Relaxed surfaces of CdHg4Se4Te (R3m)

Miller indices refer to the conventional cell with roughly a = 4.4 Å, c = 53.8 Å. A slab's termination, or an adsorbate's site, needn't be the most stable one. Unless it was free, the lattice is the bulk crystal's, which may come from another functional.

A (11-20) slab (4 Cd, 16 Hg, 16 Se and 4 Te atoms), relaxed in r2SCAN+rVV10 with the first 20 atoms held:
40
Lattice="7.6122 0 0 2.5374 17.9222 0 0 0 20.9724" pbc="T T F"
Cd 3.806 0.006 9.387
Se 3.806 2.654 9.387
Hg 1.269 3.495 9.387
Se 1.269 6.159 9.387
Hg 6.344 7.021 9.387
Te 6.344 9.838 9.387
Hg 3.806 10.963 9.387
Se 3.806 13.603 9.387
Hg 8.881 14.455 9.387
Se 8.881 17.125 9.387
Cd 7.612 0.006 11.585
Se 7.612 2.654 11.585
Hg 5.075 3.495 11.585
Se 5.075 6.159 11.585
Hg 2.537 7.021 11.585
Te 2.537 9.838 11.585
Hg 7.612 10.963 11.585
Se 7.612 13.603 11.585
Hg 5.075 14.455 11.585
Se 5.075 17.125 11.585
Te 2.804 10.016 6.857
Se 7.775 2.78 7.068
Se 5.18 6.299 7.115
Se 7.797 13.671 7.084
Se 5.228 17.204 7.109
Hg 8.07 11.151 7.678
Cd 0.43 0.317 7.778
Hg 5.526 3.829 7.779
Hg 2.911 7.442 7.792
Hg 5.554 14.724 7.777
Cd 4.236 0.317 13.194
Hg 1.72 3.829 13.193
Hg 6.717 7.442 13.181
Hg 9.36 14.724 13.195
Hg 4.264 11.151 13.294
Se 3.969 2.78 13.905
Se 1.373 6.299 13.858
Se 3.991 13.671 13.889
Se 9.035 17.204 13.864
Te 6.61 10.016 14.116

A (11-20) slab (4 Cd, 16 Hg, 16 Se and 4 Te atoms), relaxed in r2SCAN+rVV10 with the first 20 atoms held:
40
Lattice="7.6122 0 0 2.5374 17.9222 0 0 0 20.9724" pbc="T T F"
Te 2.804 10.016 5.607
Se 7.775 2.78 5.818
Se 7.797 13.671 5.834
Se 5.18 6.299 5.865
Se 5.228 17.204 5.859
Hg 8.07 11.151 6.428
Cd 0.43 0.317 6.528
Hg 5.526 3.829 6.529
Hg 2.911 7.442 6.542
Hg 5.554 14.724 6.527
Cd 3.806 0.006 8.137
Se 3.806 2.654 8.137
Hg 1.269 3.495 8.137
Se 1.269 6.159 8.137
Hg 6.344 7.021 8.137
Te 6.344 9.838 8.137
Hg 3.806 10.963 8.137
Se 3.806 13.603 8.137
Hg 8.881 14.455 8.137
Se 8.881 17.125 8.137
Se 7.543 2.648 10.283
Se 5.022 6.16 10.307
Se 7.554 13.458 10.263
Se 5.023 17.035 10.258
Hg 2.431 7 10.434
Te 2.523 9.848 10.361
Cd 10.112 17.91 10.408
Hg 4.945 3.46 10.454
Hg 5.002 14.31 10.462
Hg 7.454 10.742 10.575
Cd 4.136 0.228 11.903
Hg 1.605 3.763 11.945
Hg 9.192 14.646 11.888
Hg 6.614 7.34 11.989
Hg 4.167 11.126 12.16
Se 8.939 17.129 12.62
Se 3.846 2.685 12.704
Se 1.294 6.236 12.676
Se 3.851 13.652 12.72
Te 6.473 9.898 13.041

A (11-20) slab with CO added as an adsorbate (1 C, 4 Cd, 16 Hg, 1 O, 16 Se and 4 Te atoms), relaxed in r2SCAN+rVV10 with the first 20 atoms held:
42
Lattice="7.6122 0 0 2.5374 17.9222 0 0 0 20.9724" pbc="T T F"
Te 2.804 10.016 5.607
Se 7.775 2.78 5.818
Se 7.797 13.671 5.834
Se 5.18 6.299 5.865
Se 5.228 17.204 5.859
Hg 8.07 11.151 6.428
Cd 0.43 0.317 6.528
Hg 5.526 3.829 6.529
Hg 2.911 7.442 6.542
Hg 5.554 14.724 6.527
Cd 3.806 0.006 8.137
Se 3.806 2.654 8.137
Hg 1.269 3.495 8.137
Se 1.269 6.159 8.137
Hg 6.344 7.021 8.137
Te 6.344 9.838 8.137
Hg 3.806 10.963 8.137
Se 3.806 13.603 8.137
Hg 8.881 14.455 8.137
Se 8.881 17.125 8.137
Se 7.549 2.642 10.289
Se 5.029 6.129 10.302
Se 7.557 13.453 10.263
Se 5.021 17.052 10.253
Hg 2.448 6.981 10.434
Te 2.532 9.836 10.361
Hg 5.013 14.348 10.446
Cd 10.1 17.905 10.404
Hg 4.946 3.408 10.461
Hg 7.466 10.74 10.57
Hg 9.21 14.623 11.884
Hg 1.615 3.756 11.954
Hg 6.61 7.33 11.974
Cd 4.036 0.13 12.083
Hg 4.19 11.105 12.15
Se 8.95 17.106 12.62
Se 3.848 2.663 12.713
Se 1.294 6.23 12.672
Se 3.871 13.637 12.706
Te 6.493 9.885 13.037
C 5.531 16.998 14.196
O 5.303 16.582 15.213

A (11-20) slab with CO added as an adsorbate (1 C, 4 Cd, 16 Hg, 1 O, 16 Se and 4 Te atoms), relaxed in r2SCAN+rVV10 with the first 20 atoms held:
42
Lattice="7.6122 0 0 2.5374 17.9222 0 0 0 20.9724" pbc="T T F"
Te 2.804 10.016 5.607
Se 7.775 2.78 5.818
Se 7.797 13.671 5.834
Se 5.18 6.299 5.865
Se 5.228 17.204 5.859
Hg 8.07 11.151 6.428
Cd 0.43 0.317 6.528
Hg 5.526 3.829 6.529
Hg 2.911 7.442 6.542
Hg 5.554 14.724 6.527
Cd 3.806 0.006 8.137
Se 3.806 2.654 8.137
Hg 1.269 3.495 8.137
Se 1.269 6.159 8.137
Hg 6.344 7.021 8.137
Te 6.344 9.838 8.137
Hg 3.806 10.963 8.137
Se 3.806 13.603 8.137
Hg 8.881 14.455 8.137
Se 8.881 17.125 8.137
Se 5.012 17.056 10.242
Se 7.553 2.649 10.293
Se 5.026 6.137 10.302
Se 7.558 13.459 10.266
Hg 2.449 6.994 10.429
Te 2.542 9.85 10.372
Hg 5.012 14.353 10.443
Cd 10.088 17.91 10.408
Hg 4.947 3.414 10.458
Hg 7.473 10.735 10.565
Hg 9.196 14.646 11.887
Hg 1.617 3.77 11.96
Hg 6.607 7.337 11.974
Cd 4.034 0.142 12.066
Hg 4.199 11.141 12.158
Se 8.941 17.127 12.631
Se 3.849 2.674 12.714
Se 1.295 6.245 12.671
Se 3.869 13.667 12.71
Te 6.491 9.892 13.036
C 5.2 17.089 14.075
O 4.635 16.801 15.001
